Relaxed surfaces of Ti2O3 (Immm)

Miller indices refer to the conventional cell with roughly a = 3.0 Å, b = 9.2 Å, c = 4.0 Å. A slab's termination, or an adsorbate's site, needn't be the most stable one. Unless it was free, the lattice is the bulk crystal's, which may come from another functional.

A (270) slab (96 O and 64 Ti atoms), relaxed in r2SCAN+U with the first 40 atoms held:
160
Lattice="7.6704 0 0 0 26.5741 0 0 0 21.7259" pbc="T T F"
O 0.007 4.607 6.008
O 3.819 4.609 6.011
O 1.911 11.121 6.03
O 5.747 11.281 5.999
O 3.846 17.897 6.011
O 7.65 17.896 6.016
O 5.756 24.398 6.031
O 1.917 24.57 6.002
Ti 1.919 0.123 6.313
Ti 5.762 0.131 6.302
O 1.915 2.056 6.347
Ti 7.669 6.788 6.336
Ti 1.913 13.414 6.301
Ti 5.751 13.412 6.314
O 5.743 15.344 6.347
Ti 0.002 20.062 6.341
O 5.724 2.141 6.376
Ti 1.923 4.171 6.413
Ti 5.757 4.185 6.41
Ti 3.833 6.789 6.36
O 3.849 8.721 6.36
O 7.642 8.719 6.359
Ti 0.009 10.797 6.413
Ti 3.814 10.8 6.407
O 1.873 15.433 6.376
Ti 1.96 17.461 6.414
Ti 5.779 17.46 6.415
Ti 3.836 20.084 6.361
O 0.023 21.997 6.362
O 3.813 22.011 6.363
Ti 3.853 24.091 6.411
Ti 7.655 24.076 6.411
O 1.915 6.29 6.526
O 5.747 6.306 6.521
O 0.043 12.963 6.468
O 3.778 12.967 6.455
O 1.924 19.583 6.521
O 5.748 19.581 6.526
O 7.619 26.248 6.455
O 3.885 26.252 6.467
O 5.749 13.277 8.335
O 1.917 26.561 8.336
Ti 1.92 2.167 8.381
Ti 5.756 2.172 8.367
O 3.828 6.657 8.4
O 7.667 6.652 8.377
Ti 3.831 8.818 8.389
Ti 7.666 8.822 8.395
O 1.915 13.267 8.355
Ti 1.918 15.457 8.372
Ti 5.761 15.453 8.384
O 3.834 19.948 8.401
O 7.667 19.94 8.383
Ti 3.833 22.107 8.39
Ti 7.668 22.107 8.393
O 5.754 26.546 8.356
O 1.913 4.225 8.468
O 5.753 4.238 8.473
O 3.841 10.878 8.457
O 7.648 10.882 8.461
O 1.917 17.53 8.489
O 5.749 17.518 8.482
O 0.01 24.168 8.46
O 3.823 24.164 8.461
Ti 1.911 6.294 8.629
Ti 5.748 6.299 8.625
Ti 0.005 12.943 8.649
Ti 3.829 12.943 8.64
Ti 1.915 19.588 8.627
Ti 5.75 19.585 8.631
Ti 3.842 26.231 8.637
Ti 7.666 26.23 8.641
O 0.003 1.791 8.709
O 3.832 1.789 8.709
O 1.914 8.446 8.706
O 5.746 8.448 8.707
O 3.837 15.081 8.711
O 7.666 15.083 8.706
O 1.916 21.735 8.711
O 5.75 21.737 8.705
O 1.918 2.144 10.521
O 5.754 2.14 10.53
O 3.829 8.79 10.524
O 7.667 8.783 10.529
O 1.921 15.442 10.532
O 5.75 15.445 10.519
O 3.832 22.081 10.523
O 7.669 22.076 10.531
Ti 1.919 4.296 10.6
Ti 5.755 4.297 10.595
Ti 3.832 10.936 10.601
Ti 7.665 10.932 10.608
Ti 1.916 17.582 10.587
Ti 5.761 17.579 10.592
Ti 3.834 24.227 10.6
Ti 7.669 24.224 10.6
O 3.839 13.006 10.75
O 7.657 12.994 10.75
O 0 26.287 10.75
Ti 3.84 1.782 10.842
Ti 7.668 1.781 10.843
O 1.912 6.362 10.772
O 5.742 6.357 10.772
Ti 1.914 8.415 10.845
Ti 5.748 8.413 10.841
O 1.914 10.577 10.829
Ti 3.836 15.07 10.849
O 1.917 19.649 10.773
O 5.735 19.645 10.773
Ti 1.917 21.705 10.842
Ti 5.751 21.702 10.839
O 1.915 23.869 10.832
O 3.833 26.289 10.75
O 0 3.942 10.88
O 3.834 3.943 10.881
O 5.747 10.582 10.855
Ti 0.006 15.066 10.864
O 3.834 17.246 10.897
O 7.669 17.265 10.877
O 5.751 23.875 10.852
O 1.914 4.303 12.696
O 5.749 4.307 12.7
O 0 10.925 12.713
O 3.827 10.945 12.702
O 0.001 24.24 12.709
O 3.831 24.247 12.707
Ti 1.913 6.404 12.826
Ti 5.746 6.413 12.825
Ti 0.009 13.046 12.824
Ti 3.842 13.059 12.819
O 1.863 17.561 12.779
O 5.801 17.563 12.765
Ti 1.899 19.724 12.823
Ti 5.767 19.727 12.821
Ti 0.002 26.359 12.813
Ti 3.835 26.36 12.812
O 0.002 1.873 12.882
O 3.831 1.873 12.881
Ti 3.834 3.802 12.924
Ti 7.665 3.801 12.923
O 1.919 8.504 12.872
O 5.745 8.512 12.876
Ti 1.916 10.43 12.871
Ti 5.747 10.441 12.896
O 7.639 15.093 12.857
O 3.833 15.18 12.885
Ti 0.004 17.099 12.929
Ti 3.836 17.11 12.919
O 1.941 21.81 12.87
O 5.724 21.815 12.873
Ti 1.919 23.736 12.87
Ti 5.751 23.741 12.891
O 7.666 5.991 13.248
O 1.923 12.631 13.219
O 5.735 12.623 13.226
O 3.834 19.243 13.231
O 7.668 19.419 13.201
O 1.916 25.94 13.213
O 5.753 25.939 13.216
O 3.832 5.989 13.251

A (270) slab with H2O added as an adsorbate (2 H, 97 O and 64 Ti atoms), relaxed in r2SCAN+U with the first 40 atoms held:
163
Lattice="7.6704 0 0 0 26.5741 0 0 0 21.7259" pbc="T T F"
O 0.007 4.607 6.008
O 3.819 4.609 6.011
O 1.911 11.121 6.03
O 5.747 11.281 5.999
O 3.846 17.897 6.011
O 7.65 17.896 6.016
O 5.756 24.398 6.031
O 1.917 24.57 6.002
Ti 1.919 0.123 6.313
Ti 5.762 0.131 6.302
O 1.915 2.056 6.347
Ti 7.669 6.788 6.336
Ti 1.913 13.414 6.301
Ti 5.751 13.412 6.314
O 5.743 15.344 6.347
Ti 0.002 20.062 6.341
O 5.724 2.141 6.376
Ti 1.923 4.171 6.413
Ti 5.757 4.185 6.41
Ti 3.833 6.789 6.36
O 3.849 8.721 6.36
O 7.642 8.719 6.359
Ti 0.009 10.797 6.413
Ti 3.814 10.8 6.407
O 1.873 15.433 6.376
Ti 1.96 17.461 6.414
Ti 5.779 17.46 6.415
Ti 3.836 20.084 6.361
O 0.023 21.997 6.362
O 3.813 22.011 6.363
Ti 3.853 24.091 6.411
Ti 7.655 24.076 6.411
O 1.915 6.29 6.526
O 5.747 6.306 6.521
O 0.043 12.963 6.468
O 3.778 12.967 6.455
O 1.924 19.583 6.521
O 5.748 19.581 6.526
O 7.619 26.248 6.455
O 3.885 26.252 6.467
O 5.75 13.276 8.335
O 1.916 26.562 8.336
Ti 1.914 2.166 8.386
Ti 5.757 2.171 8.37
O 3.828 6.661 8.398
O 7.667 6.654 8.377
Ti 3.832 8.819 8.387
Ti 7.666 8.822 8.393
O 1.915 13.267 8.355
Ti 1.92 15.456 8.371
Ti 5.763 15.451 8.383
O 3.834 19.946 8.401
O 7.667 19.937 8.382
Ti 3.833 22.106 8.39
Ti 7.668 22.106 8.393
O 5.753 26.547 8.356
O 1.921 4.228 8.474
O 5.745 4.241 8.48
O 3.84 10.879 8.455
O 7.644 10.882 8.46
O 1.917 17.528 8.489
O 5.75 17.516 8.481
O 0.012 24.167 8.46
O 3.822 24.164 8.461
Ti 1.912 6.295 8.629
Ti 5.748 6.301 8.626
Ti 0.008 12.942 8.649
Ti 3.831 12.944 8.638
Ti 1.915 19.587 8.626
Ti 5.75 19.583 8.63
Ti 3.841 26.234 8.639
Ti 7.665 26.23 8.645
O 0.001 1.797 8.708
O 3.83 1.789 8.714
O 1.913 8.448 8.704
O 5.747 8.45 8.706
O 3.838 15.08 8.71
O 7.668 15.082 8.706
O 1.916 21.733 8.71
O 5.75 21.735 8.704
O 5.75 2.146 10.534
O 1.919 2.151 10.524
O 3.829 8.794 10.52
O 7.668 8.783 10.53
O 1.922 15.437 10.532
O 5.75 15.441 10.518
O 3.832 22.076 10.522
O 7.668 22.066 10.53
Ti 1.897 4.29 10.598
Ti 5.77 4.293 10.588
Ti 3.832 10.937 10.597
Ti 7.666 10.933 10.605
Ti 1.917 17.578 10.586
Ti 5.762 17.574 10.59
Ti 3.834 24.224 10.597
Ti 7.668 24.213 10.6
O 3.84 13.006 10.747
O 7.659 12.993 10.749
O 7.668 26.274 10.745
Ti 3.836 1.788 10.849
O 1.931 6.362 10.767
O 5.728 6.357 10.771
Ti 1.915 8.416 10.838
Ti 5.748 8.415 10.837
O 1.914 10.579 10.825
Ti 3.839 15.068 10.848
O 1.917 19.642 10.773
O 5.734 19.637 10.773
Ti 1.917 21.699 10.84
Ti 5.749 21.695 10.837
O 1.917 23.86 10.833
O 3.829 26.291 10.756
Ti 7.664 1.779 10.87
O 3.833 3.957 10.892
O 7.667 3.967 10.875
O 5.748 10.585 10.851
Ti 0.008 15.065 10.862
O 3.834 17.242 10.896
O 7.67 17.259 10.876
O 5.75 23.865 10.854
O 1.872 4.282 12.74
O 0.004 10.928 12.714
O 3.828 10.951 12.697
O 3.829 24.237 12.7
O 7.669 24.194 12.708
O 5.799 4.287 12.752
Ti 1.902 6.435 12.813
Ti 5.761 6.45 12.817
Ti 0.026 13.052 12.821
Ti 3.853 13.063 12.814
O 1.863 17.552 12.779
O 5.8 17.556 12.763
Ti 1.9 19.715 12.822
Ti 5.767 19.718 12.819
Ti 3.825 26.348 12.818
Ti 7.659 26.303 12.808
O 0.026 1.79 12.872
O 3.825 1.892 12.892
Ti 3.839 3.83 12.909
O 1.943 8.514 12.867
O 5.719 8.525 12.872
Ti 1.921 10.44 12.866
Ti 5.749 10.457 12.891
O 7.625 15.089 12.858
O 3.832 15.176 12.885
Ti 0.005 17.098 12.929
Ti 3.836 17.106 12.917
O 1.946 21.793 12.869
O 5.72 21.797 12.873
Ti 1.921 23.72 12.871
Ti 5.74 23.722 12.894
Ti 7.657 3.864 13.003
O 3.833 5.956 13.238
O 7.667 6.128 13.202
O 1.925 12.631 13.219
O 5.735 12.623 13.223
O 3.834 19.233 13.232
O 7.668 19.405 13.204
O 1.922 25.905 13.234
O 5.741 25.906 13.23
H 0.261 2.263 14.608
O 0.168 3.132 15.072
H 0.966 3.298 15.58

A (270) slab with H2O added as an adsorbate (2 H, 97 O and 64 Ti atoms), relaxed in r2SCAN+U with the first 40 atoms held:
163
Lattice="7.6704 0 0 0 26.5741 0 0 0 21.7259" pbc="T T F"
O 0.007 4.607 6.008
O 3.819 4.609 6.011
O 1.911 11.121 6.03
O 5.747 11.281 5.999
O 3.846 17.897 6.011
O 7.65 17.896 6.016
O 5.756 24.398 6.031
O 1.917 24.57 6.002
Ti 1.919 0.123 6.313
Ti 5.762 0.131 6.302
O 1.915 2.056 6.347
Ti 7.669 6.788 6.336
Ti 1.913 13.414 6.301
Ti 5.751 13.412 6.314
O 5.743 15.344 6.347
Ti 0.002 20.062 6.341
O 5.724 2.141 6.376
Ti 1.923 4.171 6.413
Ti 5.757 4.185 6.41
Ti 3.833 6.789 6.36
O 3.849 8.721 6.36
O 7.642 8.719 6.359
Ti 0.009 10.797 6.413
Ti 3.814 10.8 6.407
O 1.873 15.433 6.376
Ti 1.96 17.461 6.414
Ti 5.779 17.46 6.415
Ti 3.836 20.084 6.361
O 0.023 21.997 6.362
O 3.813 22.011 6.363
Ti 3.853 24.091 6.411
Ti 7.655 24.076 6.411
O 1.915 6.29 6.526
O 5.747 6.306 6.521
O 0.043 12.963 6.468
O 3.778 12.967 6.455
O 1.924 19.583 6.521
O 5.748 19.581 6.526
O 7.619 26.248 6.455
O 3.885 26.252 6.467
O 5.749 13.279 8.336
O 1.917 26.564 8.335
Ti 1.917 2.161 8.382
Ti 5.76 2.168 8.368
O 3.829 6.659 8.398
O 7.666 6.653 8.377
Ti 3.835 8.822 8.389
Ti 7.663 8.825 8.394
O 1.915 13.263 8.355
Ti 1.92 15.456 8.37
Ti 5.763 15.454 8.383
O 3.834 19.947 8.401
O 7.667 19.939 8.382
Ti 3.833 22.106 8.389
Ti 7.668 22.107 8.393
O 5.752 26.547 8.355
O 1.915 4.226 8.478
O 5.748 4.242 8.483
O 3.841 10.878 8.461
O 7.647 10.881 8.464
O 1.917 17.529 8.487
O 5.75 17.518 8.479
O 0 24.168 8.459
O 3.819 24.163 8.459
Ti 1.913 6.294 8.624
Ti 5.749 6.304 8.629
Ti 0.004 12.942 8.65
Ti 3.83 12.942 8.64
Ti 1.915 19.589 8.625
Ti 5.75 19.586 8.63
Ti 3.845 26.229 8.638
Ti 7.669 26.226 8.645
O 0.004 1.794 8.701
O 3.832 1.79 8.71
O 1.914 8.446 8.7
O 5.747 8.45 8.709
O 3.837 15.08 8.708
O 7.668 15.082 8.705
O 1.916 21.734 8.708
O 5.75 21.736 8.703
O 1.918 2.142 10.521
O 5.748 2.149 10.525
O 3.828 8.789 10.524
O 7.668 8.779 10.532
O 1.924 15.444 10.532
O 5.75 15.449 10.512
O 3.832 22.077 10.521
O 7.669 22.069 10.53
Ti 1.907 4.272 10.586
Ti 5.753 4.291 10.583
Ti 0.016 10.935 10.624
Ti 3.814 10.939 10.621
Ti 1.919 17.586 10.583
Ti 5.765 17.584 10.588
Ti 3.834 24.222 10.598
Ti 7.669 24.216 10.604
O -0.001 26.274 10.744
O 3.834 26.288 10.749
Ti 3.843 1.775 10.844
O 1.92 6.335 10.761
O 5.729 6.356 10.775
Ti 1.915 8.392 10.821
Ti 5.748 8.424 10.847
O 3.836 13.01 10.752
O 7.663 12.996 10.754
Ti 3.841 15.08 10.844
O 1.917 19.647 10.771
O 5.737 19.645 10.771
Ti 1.917 21.703 10.839
Ti 5.751 21.702 10.838
O 1.917 23.862 10.829
O 5.751 23.87 10.849
Ti 7.666 1.771 10.859
O 3.83 3.949 10.893
O 7.664 3.964 10.873
O 1.917 10.553 10.851
O 5.747 10.596 10.87
Ti 0.009 15.075 10.861
O 0.002 17.265 10.874
O 3.835 17.252 10.889
O 0.041 10.952 12.72
O 3.789 10.975 12.72
O 0.007 24.212 12.712
O 3.832 24.232 12.699
O 1.857 4.227 12.77
O 5.794 4.262 12.764
Ti 1.892 6.368 12.812
Ti 5.76 6.437 12.821
Ti 0.014 13.093 12.823
Ti 3.845 13.109 12.811
O 7.591 15.123 12.848
O 1.868 17.569 12.777
O 5.802 17.582 12.756
Ti 1.904 19.732 12.82
Ti 5.771 19.738 12.817
Ti 0.036 26.334 12.818
Ti 3.86 26.344 12.814
O 7.631 1.787 12.856
O 3.831 1.876 12.883
Ti 3.834 3.804 12.915
Ti 7.652 3.798 12.928
O 1.94 8.412 12.86
O 5.718 8.54 12.877
Ti 1.924 10.287 12.941
Ti 5.758 10.488 12.902
O 3.867 15.205 12.878
Ti 0.009 17.129 12.928
Ti 3.844 17.133 12.911
O 1.946 21.801 12.868
O 5.724 21.813 12.872
Ti 1.925 23.728 12.869
Ti 5.753 23.744 12.891
O 3.827 5.922 13.231
O 7.656 6.091 13.199
O 5.739 12.626 13.226
O 3.836 19.253 13.228
O 0.002 19.42 13.204
O 1.929 25.906 13.221
O 5.737 25.907 13.219
O 1.93 12.856 13.307
H 1.925 11.884 14.588
O 1.903 10.963 15.033
H 2.73 10.878 15.519

A (270) slab with H2O added as an adsorbate (2 H, 97 O and 64 Ti atoms), relaxed in r2SCAN+U with the first 40 atoms held:
163
Lattice="7.6704 0 0 0 26.5741 0 0 0 21.7259" pbc="T T F"
O 0.007 4.607 6.008
O 3.819 4.609 6.011
O 1.911 11.121 6.03
O 5.747 11.281 5.999
O 3.846 17.897 6.011
O 7.65 17.896 6.016
O 5.756 24.398 6.031
O 1.917 24.57 6.002
Ti 1.919 0.123 6.313
Ti 5.762 0.131 6.302
O 1.915 2.056 6.347
Ti 7.669 6.788 6.336
Ti 1.913 13.414 6.301
Ti 5.751 13.412 6.314
O 5.743 15.344 6.347
Ti 0.002 20.062 6.341
O 5.724 2.141 6.376
Ti 1.923 4.171 6.413
Ti 5.757 4.185 6.41
Ti 3.833 6.789 6.36
O 3.849 8.721 6.36
O 7.642 8.719 6.359
Ti 0.009 10.797 6.413
Ti 3.814 10.8 6.407
O 1.873 15.433 6.376
Ti 1.96 17.461 6.414
Ti 5.779 17.46 6.415
Ti 3.836 20.084 6.361
O 0.023 21.997 6.362
O 3.813 22.011 6.363
Ti 3.853 24.091 6.411
Ti 7.655 24.076 6.411
O 1.915 6.29 6.526
O 5.747 6.306 6.521
O 0.043 12.963 6.468
O 3.778 12.967 6.455
O 1.924 19.583 6.521
O 5.748 19.581 6.526
O 7.619 26.248 6.455
O 3.885 26.252 6.467
O 5.749 13.275 8.335
O 1.918 26.565 8.335
Ti 1.919 2.164 8.382
Ti 5.761 2.167 8.368
O 3.828 6.659 8.398
O 7.667 6.654 8.377
Ti 3.832 8.819 8.387
Ti 7.666 8.822 8.393
O 1.915 13.264 8.355
Ti 1.919 15.455 8.371
Ti 5.762 15.452 8.383
O 3.834 19.946 8.401
O 7.667 19.937 8.383
Ti 3.832 22.108 8.392
Ti 7.669 22.108 8.396
O 5.753 26.55 8.354
O 1.916 4.231 8.479
O 5.75 4.242 8.482
O 3.84 10.878 8.455
O 7.645 10.881 8.46
O 1.918 17.527 8.488
O 5.749 17.516 8.482
O 3.821 24.163 8.461
O 7.666 24.168 8.459
Ti 1.912 6.298 8.629
Ti 5.748 6.301 8.626
Ti 0.007 12.942 8.648
Ti 3.83 12.943 8.638
Ti 1.915 19.59 8.625
Ti 5.75 19.587 8.631
Ti 0 26.227 8.646
Ti 3.846 26.228 8.64
O 0.006 1.796 8.702
O 3.833 1.792 8.711
O 1.914 8.448 8.704
O 5.747 8.45 8.705
O 3.838 15.079 8.71
O 7.667 15.081 8.706
O 1.916 21.736 8.707
O 5.75 21.734 8.706
O 1.92 2.155 10.521
O 5.75 2.155 10.527
O 3.829 8.791 10.519
O 7.668 8.781 10.529
O 1.922 15.433 10.532
O 5.75 15.44 10.519
O 3.833 22.075 10.522
O 7.668 22.066 10.533
Ti 1.912 4.29 10.588
Ti 5.758 4.291 10.584
Ti 3.833 10.935 10.597
Ti 7.666 10.93 10.605
Ti 1.915 17.574 10.583
Ti 5.76 17.578 10.589
Ti 0.009 24.216 10.607
Ti 3.822 24.221 10.612
O 3.841 13.003 10.748
O 7.658 12.99 10.749
O 3.839 26.293 10.749
O 7.663 26.28 10.743
Ti 3.844 1.782 10.845
O 1.924 6.357 10.77
O 5.733 6.354 10.77
Ti 1.915 8.413 10.839
Ti 5.748 8.412 10.837
O 1.914 10.575 10.826
Ti 3.838 15.066 10.848
O 1.919 19.635 10.768
O 5.733 19.639 10.778
Ti 1.919 21.698 10.846
Ti 5.751 21.704 10.843
O 1.912 23.86 10.845
Ti 0.001 1.778 10.86
O 3.832 3.96 10.892
O 7.669 3.973 10.874
O 5.748 10.581 10.852
Ti 0.006 15.063 10.862
O 3.834 17.239 10.899
O 7.668 17.258 10.876
O 5.748 23.871 10.855
O 0.002 10.922 12.713
O 3.829 10.946 12.697
O 0.009 24.232 12.715
O 3.835 24.236 12.708
O 1.862 4.268 12.772
O 5.799 4.275 12.765
Ti 1.899 6.433 12.82
Ti 5.763 6.439 12.817
Ti 0.02 13.045 12.821
Ti 3.851 13.058 12.815
O 1.863 17.54 12.778
O 5.8 17.556 12.766
Ti 1.899 19.69 12.811
Ti 5.768 19.724 12.822
Ti 0.037 26.353 12.815
Ti 3.864 26.354 12.81
O 7.628 1.81 12.856
O 3.832 1.895 12.883
Ti 3.836 3.822 12.913
Ti 7.669 3.821 12.928
O 1.943 8.51 12.866
O 5.719 8.518 12.871
Ti 1.921 10.437 12.867
Ti 5.748 10.449 12.892
O 7.632 15.083 12.858
O 3.835 15.17 12.886
Ti 3.838 17.1 12.92
Ti 7.669 17.092 12.928
O 1.955 21.773 12.861
O 5.718 21.81 12.88
Ti 1.92 23.75 12.939
Ti 5.767 23.749 12.891
O 3.832 5.952 13.23
O 7.667 6.123 13.2
O 1.925 12.624 13.219
O 5.735 12.619 13.225
O 3.832 19.227 13.247
O 7.667 19.402 13.211
O 1.932 25.939 13.204
O 5.74 25.919 13.225
H 2.169 22.284 14.845
O 2.078 23.215 15.114
H 2.922 23.465 15.503

A (270) slab with H2O added as an adsorbate (2 H, 97 O and 64 Ti atoms), relaxed in r2SCAN+U with the first 40 atoms held:
163
Lattice="7.6704 0 0 0 26.5741 0 0 0 21.7259" pbc="T T F"
O 0.007 4.607 6.008
O 3.819 4.609 6.011
O 1.911 11.121 6.03
O 5.747 11.281 5.999
O 3.846 17.897 6.011
O 7.65 17.896 6.016
O 5.756 24.398 6.031
O 1.917 24.57 6.002
Ti 1.919 0.123 6.313
Ti 5.762 0.131 6.302
O 1.915 2.056 6.347
Ti 7.669 6.788 6.336
Ti 1.913 13.414 6.301
Ti 5.751 13.412 6.314
O 5.743 15.344 6.347
Ti 0.002 20.062 6.341
O 5.724 2.141 6.376
Ti 1.923 4.171 6.413
Ti 5.757 4.185 6.41
Ti 3.833 6.789 6.36
O 3.849 8.721 6.36
O 7.642 8.719 6.359
Ti 0.009 10.797 6.413
Ti 3.814 10.8 6.407
O 1.873 15.433 6.376
Ti 1.96 17.461 6.414
Ti 5.779 17.46 6.415
Ti 3.836 20.084 6.361
O 0.023 21.997 6.362
O 3.813 22.011 6.363
Ti 3.853 24.091 6.411
Ti 7.655 24.076 6.411
O 1.915 6.29 6.526
O 5.747 6.306 6.521
O 0.043 12.963 6.468
O 3.778 12.967 6.455
O 1.924 19.583 6.521
O 5.748 19.581 6.526
O 7.619 26.248 6.455
O 3.885 26.252 6.467
O 5.751 13.278 8.333
O 1.92 26.563 8.337
Ti 1.927 2.17 8.388
Ti 5.748 2.174 8.376
O 3.828 6.665 8.399
O 7.667 6.658 8.376
Ti 3.832 8.822 8.384
Ti 7.666 8.824 8.391
O 1.916 13.271 8.354
Ti 5.766 15.45 8.381
Ti 1.923 15.456 8.369
O 3.833 19.945 8.4
O 7.666 19.936 8.382
Ti 3.829 22.105 8.389
Ti 7.666 22.102 8.391
O 5.752 26.543 8.356
O 1.917 4.231 8.48
O 5.754 4.241 8.489
O 3.839 10.883 8.452
O 7.638 10.886 8.457
O 1.918 17.528 8.487
O 5.753 17.515 8.479
O 0.013 24.165 8.46
O 3.82 24.162 8.47
Ti 1.912 6.296 8.633
Ti 5.748 6.299 8.63
Ti 0.012 12.941 8.65
Ti 3.834 12.945 8.634
Ti 1.914 19.585 8.624
Ti 5.748 19.58 8.627
Ti 7.666 26.235 8.641
O 0.001 1.792 8.676
O 1.914 8.454 8.703
O 5.746 8.455 8.705
O 0.001 15.084 8.706
O 3.841 15.083 8.707
O 1.915 21.732 8.708
O 5.747 21.734 8.7
Ti 3.842 26.233 8.657
O 3.837 1.8 8.754
O 1.874 2.182 10.484
O 5.799 2.164 10.533
O 3.83 8.805 10.519
O 7.668 8.8 10.527
O 1.924 15.435 10.531
O 5.753 15.439 10.516
O 3.83 22.069 10.521
O 7.665 22.056 10.525
Ti 1.939 4.282 10.612
Ti 5.726 4.282 10.616
Ti 3.833 10.948 10.592
Ti 7.665 10.944 10.599
Ti 1.921 17.573 10.582
Ti 5.764 17.566 10.587
Ti 3.829 24.236 10.596
Ti 7.66 24.2 10.584
O 3.841 13.012 10.74
O 7.658 13.002 10.745
Ti 7.669 1.799 10.797
O 1.911 6.379 10.769
O 5.75 6.373 10.77
Ti 1.915 8.434 10.831
Ti 5.748 8.433 10.83
O 1.915 10.597 10.816
O 5.748 10.602 10.841
Ti 3.843 15.068 10.844
O 1.917 19.634 10.771
O 5.733 19.628 10.768
Ti 1.915 21.691 10.839
Ti 5.742 21.683 10.829
O 3.825 26.271 10.758
O 7.669 26.268 10.751
Ti 3.833 1.828 10.92
O 7.667 3.984 10.92
Ti 0.012 15.067 10.857
O 3.836 17.239 10.892
O 0.002 17.255 10.874
O 1.911 23.852 10.851
O 5.747 23.856 10.863
O 3.832 3.953 10.977
O 0.007 10.961 12.708
O 3.831 10.967 12.692
O 7.646 24.136 12.697
O 3.834 24.172 12.739
O 3.702 1.756 12.777
O 5.785 4.339 12.757
O 1.881 4.358 12.756
Ti 1.944 6.523 12.803
Ti 5.724 6.531 12.802
Ti 0.048 13.077 12.817
Ti 3.87 13.078 12.807
O 1.867 17.536 12.777
O 5.801 17.536 12.757
Ti 1.903 19.693 12.821
Ti 5.772 19.681 12.814
Ti 7.602 26.18 12.803
Ti 3.788 26.272 12.82
O 0.279 1.812 12.904
O 1.924 8.562 12.863
O 5.744 8.569 12.866
Ti 1.922 10.484 12.859
Ti 5.754 10.5 12.884
O 7.605 15.088 12.859
O 3.83 15.172 12.883
Ti 0.011 17.093 12.928
Ti 3.839 17.097 12.916
O 5.753 21.741 12.871
O 1.94 21.758 12.871
Ti 5.705 23.646 12.903
Ti 1.906 23.681 12.886
Ti 7.664 4.144 12.971
H 1.231 1.809 13.107
Ti 3.826 3.973 13.237
O 3.836 6.123 13.194
O 7.667 6.175 13.229
O 1.93 12.644 13.214
O 5.73 12.642 13.213
O 3.838 19.215 13.23
O 0.004 19.371 13.207
O 1.885 25.832 13.241
O 5.738 25.896 13.247
O 3.86 3.587 15.047
H 3.985 2.696 15.374
